Relaxed structures from a DFT study of the reaction PH3(g) → PH2* + H* (dissociative adsorption) at the two atoms of one dimer (bare Si and bare Si) on clean Si(001)-2×1, with one P atom just under the site

They can include metastable forms and reference structures, such as a clean host or a free molecule. Learned potentials proposed many of the starting structures, and made any amorphous part.

A slab (H35P2Si111, net moment 1 μB), relaxed in r2SCAN+rVV10 with the first 64 atoms held:
148
Lattice="15.3748 0 0 0 15.3748 0 0 0 25" pbc="T T F"
H 1.922 0.789 6
H 5.766 0.789 6
H 9.609 0.789 6
H 13.453 0.789 6
H 1.922 3.055 6
H 5.766 3.055 6
H 9.609 3.055 6
H 13.453 3.055 6
H 1.922 4.633 6
H 5.766 4.633 6
H 9.609 4.633 6
H 13.453 4.633 6
H 1.922 6.899 6
H 5.766 6.899 6
H 9.609 6.899 6
H 13.453 6.899 6
H 1.922 8.476 6
H 5.766 8.476 6
H 9.609 8.476 6
H 13.453 8.476 6
H 1.922 10.742 6
H 5.766 10.742 6
H 9.609 10.742 6
H 13.453 10.742 6
H 1.922 12.32 6
H 5.766 12.32 6
H 9.609 12.32 6
H 13.453 12.32 6
H 1.922 14.586 6
H 5.766 14.586 6
H 9.609 14.586 6
H 13.453 14.586 6
Si 1.922 1.922 6.968
Si 5.766 1.922 6.968
Si 9.609 1.922 6.968
Si 13.453 1.922 6.968
Si 1.922 5.766 6.968
Si 5.766 5.766 6.968
Si 9.609 5.766 6.968
Si 13.453 5.766 6.968
Si 1.922 9.609 6.968
Si 5.766 9.609 6.968
Si 9.609 9.609 6.968
Si 13.453 9.609 6.968
Si 1.922 13.453 6.968
Si 5.766 13.453 6.968
Si 9.609 13.453 6.968
Si 13.453 13.453 6.968
Si 0 1.922 8.327
Si 3.844 1.922 8.327
Si 7.687 1.922 8.327
Si 11.531 1.922 8.327
Si 0 5.766 8.327
Si 3.844 5.766 8.327
Si 7.687 5.766 8.327
Si 11.531 5.766 8.327
Si 0 9.609 8.327
Si 3.844 9.609 8.327
Si 7.687 9.609 8.327
Si 11.531 9.609 8.327
Si 0 13.453 8.327
Si 3.844 13.453 8.327
Si 7.687 13.453 8.327
Si 11.531 13.453 8.327
Si 3.902 -0.001 9.681
Si 7.672 0 9.687
Si 11.585 -0.001 9.689
Si 15.354 0 9.686
Si 3.868 3.846 9.685
Si 7.637 3.841 9.678
Si 11.557 3.844 9.683
Si 15.324 3.844 9.682
Si 3.902 7.686 9.675
Si 7.67 7.689 9.676
Si 11.583 7.685 9.686
Si 15.358 7.687 9.682
Si 3.857 11.535 9.682
Si 7.629 11.531 9.687
Si 11.541 11.53 9.69
Si 15.31 11.531 9.685
Si 1.948 0.001 10.942
Si 1.907 3.846 10.946
Si 9.588 3.807 10.943
Si 1.954 7.691 10.937
Si 1.893 11.536 10.943
Si 9.62 7.695 10.953
Si 9.578 11.53 10.962
Si 9.632 15.363 10.959
Si 5.79 -0.001 11.134
Si 5.756 3.834 11.138
Si 13.436 3.835 11.135
Si 5.795 7.709 11.123
Si 13.477 7.69 11.132
Si 5.732 11.544 11.135
Si 13.421 11.53 11.143
Si 13.477 15.372 11.144
Si 9.641 5.742 12.225
Si 1.924 1.922 12.269
Si 9.614 1.903 12.288
Si 1.957 5.768 12.259
Si 1.916 9.615 12.256
Si 9.59 9.606 12.291
Si 9.601 13.447 12.286
Si 1.916 13.456 12.273
Si 5.763 1.914 12.544
Si 5.775 5.784 12.514
Si 13.471 5.762 12.523
Si 5.728 9.621 12.534
Si 13.444 9.605 12.547
Si 13.453 1.921 12.552
Si 5.761 13.461 12.551
Si 13.443 13.45 12.554
P 7.843 5.731 13.67
Si 3.739 1.816 13.801
Si 11.429 1.802 13.809
Si 0.108 2.028 13.803
Si 7.784 2.052 13.787
Si 0.148 5.675 13.753
Si 11.433 5.84 13.766
Si 3.763 5.897 13.833
Si 3.713 9.493 13.805
Si 11.412 9.504 13.801
Si 0.121 9.698 13.76
Si 7.741 9.741 13.79
Si 0.096 13.346 13.808
Si 7.786 13.373 13.807
Si 3.732 13.564 13.805
Si 11.418 13.552 13.809
Si 8.671 7.722 14.418
Si 8.667 0.033 14.524
Si 10.566 3.832 14.508
Si 2.867 3.855 14.517
Si 2.846 11.529 14.522
Si 10.533 11.529 14.516
Si 0.994 15.373 14.539
Si 0.873 7.689 14.756
Si 0.644 3.865 15.226
Si 8.301 3.938 15.193
Si 10.864 7.646 15.224
Si 0.622 11.511 15.231
Si 8.314 11.54 15.249
Si 3.216 0.003 15.262
Si 3.234 7.702 15.327
Si 10.884 15.369 15.257
H 13.782 7.666 16.737
P 15.194 7.674 16.791
H 0.095 6.573 17.622
H 0.084 8.769 17.632

A slab (H35P2Si111, net moment 1 μB), relaxed in r2SCAN+rVV10 with the first 64 atoms held:
148
Lattice="15.3748 0 0 0 15.3748 0 0 0 25" pbc="T T F"
H 1.922 0.789 6
H 5.766 0.789 6
H 9.609 0.789 6
H 13.453 0.789 6
H 1.922 3.055 6
H 5.766 3.055 6
H 9.609 3.055 6
H 13.453 3.055 6
H 1.922 4.633 6
H 5.766 4.633 6
H 9.609 4.633 6
H 13.453 4.633 6
H 1.922 6.899 6
H 5.766 6.899 6
H 9.609 6.899 6
H 13.453 6.899 6
H 1.922 8.476 6
H 5.766 8.476 6
H 9.609 8.476 6
H 13.453 8.476 6
H 1.922 10.742 6
H 5.766 10.742 6
H 9.609 10.742 6
H 13.453 10.742 6
H 1.922 12.32 6
H 5.766 12.32 6
H 9.609 12.32 6
H 13.453 12.32 6
H 1.922 14.586 6
H 5.766 14.586 6
H 9.609 14.586 6
H 13.453 14.586 6
Si 1.922 1.922 6.968
Si 5.766 1.922 6.968
Si 9.609 1.922 6.968
Si 13.453 1.922 6.968
Si 1.922 5.766 6.968
Si 5.766 5.766 6.968
Si 9.609 5.766 6.968
Si 13.453 5.766 6.968
Si 1.922 9.609 6.968
Si 5.766 9.609 6.968
Si 9.609 9.609 6.968
Si 13.453 9.609 6.968
Si 1.922 13.453 6.968
Si 5.766 13.453 6.968
Si 9.609 13.453 6.968
Si 13.453 13.453 6.968
Si 0 1.922 8.327
Si 3.844 1.922 8.327
Si 7.687 1.922 8.327
Si 11.531 1.922 8.327
Si 0 5.766 8.327
Si 3.844 5.766 8.327
Si 7.687 5.766 8.327
Si 11.531 5.766 8.327
Si 0 9.609 8.327
Si 3.844 9.609 8.327
Si 7.687 9.609 8.327
Si 11.531 9.609 8.327
Si 0 13.453 8.327
Si 3.844 13.453 8.327
Si 7.687 13.453 8.327
Si 11.531 13.453 8.327
Si 11.577 0 9.688
Si 15.34 -0.001 9.686
Si 3.866 3.846 9.685
Si 7.644 3.842 9.673
Si 11.569 3.845 9.679
Si 15.33 3.845 9.688
Si 3.897 7.687 9.679
Si 7.672 7.693 9.673
Si 11.586 7.688 9.684
Si 15.349 7.687 9.687
Si 3.862 11.531 9.693
Si 7.634 11.53 9.688
Si 11.544 11.531 9.69
Si 15.308 11.531 9.683
Si 3.894 15.372 9.681
Si 7.668 15.373 9.682
Si 9.598 3.837 10.928
Si 1.945 7.691 10.942
Si 9.624 7.718 10.941
Si 1.886 11.53 10.944
Si 1.935 15.372 10.938
Si 1.911 3.846 10.96
Si 9.582 11.524 10.962
Si 9.622 15.371 10.957
Si 13.461 0.003 11.149
Si 5.763 3.829 11.127
Si 13.445 3.846 11.143
Si 5.797 7.715 11.121
Si 13.47 7.689 11.144
Si 5.747 11.527 11.146
Si 13.424 11.525 11.146
Si 5.787 15.355 11.127
Si 9.71 5.775 12.205
Si 1.949 1.914 12.269
Si 9.66 1.926 12.259
Si 1.987 5.774 12.274
Si 1.923 9.609 12.275
Si 9.601 9.613 12.3
Si 9.607 13.449 12.281
Si 1.918 13.454 12.269
Si 5.738 1.9 12.524
Si 5.785 5.778 12.496
Si 13.409 5.767 12.548
Si 13.403 1.928 12.558
Si 5.779 9.611 12.563
Si 13.435 9.604 12.56
Si 5.775 13.446 12.56
Si 13.446 13.45 12.552
P 7.879 5.819 13.598
Si 7.784 1.933 13.721
Si 3.731 1.807 13.799
Si 0.087 1.939 13.764
Si 11.381 1.971 13.838
Si 0.1 5.755 13.758
Si 11.388 5.771 13.832
Si 3.782 5.873 13.82
Si 3.747 9.507 13.804
Si 11.416 9.461 13.829
Si 7.807 9.639 13.808
Si 0.098 9.719 13.808
Si 0.099 13.335 13.808
Si 7.8 13.318 13.826
Si 3.738 13.548 13.8
Si 11.421 13.534 13.807
Si 1.046 7.729 14.549
Si 2.844 11.526 14.532
Si 10.553 11.495 14.539
Si 1.032 15.332 14.544
Si 8.733 15.334 14.554
Si 8.672 3.908 14.673
Si 3.182 3.84 14.832
Si 0.868 3.848 14.872
Si 8.567 7.654 14.853
Si 10.94 0.038 15.175
Si 10.972 3.878 15.23
Si 8.332 11.48 15.236
Si 10.925 7.613 15.269
Si 3.269 7.699 15.274
Si 0.62 11.526 15.263
Si 3.251 15.36 15.263
P 7.584 4.227 16.684
H 6.184 4.418 16.685
H 8.049 5.317 17.44
H 7.744 3.145 17.566

A slab (H35P2Si111, net moment 1 μB), relaxed in r2SCAN+rVV10 with the first 64 atoms held:
148
Lattice="15.3748 0 0 0 15.3748 0 0 0 25" pbc="T T F"
H 1.922 0.789 6
H 5.766 0.789 6
H 9.609 0.789 6
H 13.453 0.789 6
H 1.922 3.055 6
H 5.766 3.055 6
H 9.609 3.055 6
H 13.453 3.055 6
H 1.922 4.633 6
H 5.766 4.633 6
H 9.609 4.633 6
H 13.453 4.633 6
H 1.922 6.899 6
H 5.766 6.899 6
H 9.609 6.899 6
H 13.453 6.899 6
H 1.922 8.476 6
H 5.766 8.476 6
H 9.609 8.476 6
H 13.453 8.476 6
H 1.922 10.742 6
H 5.766 10.742 6
H 9.609 10.742 6
H 13.453 10.742 6
H 1.922 12.32 6
H 5.766 12.32 6
H 9.609 12.32 6
H 13.453 12.32 6
H 1.922 14.586 6
H 5.766 14.586 6
H 9.609 14.586 6
H 13.453 14.586 6
Si 1.922 1.922 6.968
Si 5.766 1.922 6.968
Si 9.609 1.922 6.968
Si 13.453 1.922 6.968
Si 1.922 5.766 6.968
Si 5.766 5.766 6.968
Si 9.609 5.766 6.968
Si 13.453 5.766 6.968
Si 1.922 9.609 6.968
Si 5.766 9.609 6.968
Si 9.609 9.609 6.968
Si 13.453 9.609 6.968
Si 1.922 13.453 6.968
Si 5.766 13.453 6.968
Si 9.609 13.453 6.968
Si 13.453 13.453 6.968
Si 0 1.922 8.327
Si 3.844 1.922 8.327
Si 7.687 1.922 8.327
Si 11.531 1.922 8.327
Si 0 5.766 8.327
Si 3.844 5.766 8.327
Si 7.687 5.766 8.327
Si 11.531 5.766 8.327
Si 0 9.609 8.327
Si 3.844 9.609 8.327
Si 7.687 9.609 8.327
Si 11.531 9.609 8.327
Si 0 13.453 8.327
Si 3.844 13.453 8.327
Si 7.687 13.453 8.327
Si 11.531 13.453 8.327
Si 3.907 -0.001 9.683
Si 7.669 0 9.685
Si 11.58 0 9.691
Si 15.352 0 9.688
Si 3.869 3.848 9.69
Si 7.64 3.841 9.68
Si 11.557 3.844 9.685
Si 15.318 3.844 9.683
Si 3.902 7.687 9.679
Si 7.671 7.689 9.676
Si 11.582 7.685 9.69
Si 15.354 7.686 9.687
Si 3.856 11.533 9.683
Si 7.62 11.532 9.677
Si 11.542 11.528 9.683
Si 15.307 11.53 9.679
Si 1.951 0.001 10.94
Si 1.9 3.846 10.944
Si 9.591 3.804 10.946
Si 1.952 7.689 10.942
Si 1.885 11.535 10.936
Si 9.571 11.528 10.934
Si 9.618 7.686 10.956
Si 9.623 15.369 10.96
Si 5.795 0.001 11.14
Si 13.473 0.004 11.146
Si 5.761 3.831 11.141
Si 13.435 3.836 11.142
Si 5.799 7.711 11.126
Si 13.475 7.681 11.144
Si 5.733 11.548 11.134
Si 13.422 11.528 11.136
Si 9.663 5.735 12.236
Si 1.93 1.922 12.269
Si 9.631 1.902 12.298
Si 1.959 5.77 12.273
Si 1.915 9.615 12.263
Si 9.588 9.611 12.263
Si 9.593 13.441 12.255
Si 1.92 13.454 12.269
Si 5.802 5.784 12.515
Si 13.458 5.756 12.547
Si 5.754 9.63 12.536
Si 13.442 9.605 12.545
Si 13.442 13.448 12.541
Si 5.787 1.914 12.555
Si 13.446 1.924 12.562
Si 5.78 13.459 12.557
P 7.859 5.723 13.68
Si 11.393 13.532 13.749
Si 3.753 1.814 13.795
Si 11.42 1.853 13.814
Si 0.111 2.033 13.798
Si 7.808 2.068 13.81
Si 0.125 5.654 13.801
Si 11.421 5.793 13.796
Si 3.786 5.88 13.823
Si 3.731 9.515 13.797
Si 11.387 9.525 13.759
Si 0.098 9.711 13.797
Si 7.764 9.774 13.801
Si 0.096 13.349 13.796
Si 7.81 13.353 13.814
Si 3.741 13.566 13.802
Si 8.688 7.734 14.396
Si 0.99 0.001 14.528
Si 8.691 0.029 14.515
Si 2.886 3.845 14.536
Si 1 7.686 14.531
Si 2.852 11.543 14.546
Si 10.667 3.835 14.811
Si 10.649 11.531 14.757
Si 8.299 3.946 15.249
Si 10.868 7.662 15.158
Si 10.911 15.357 15.192
Si 3.213 0.005 15.259
Si 0.662 3.843 15.258
Si 3.226 7.703 15.264
Si 0.614 11.531 15.257
Si 8.294 11.546 15.328
H 13.163 11.559 16.66
P 11.752 11.544 16.764
H 11.524 10.447 17.616
H 11.495 12.643 17.604
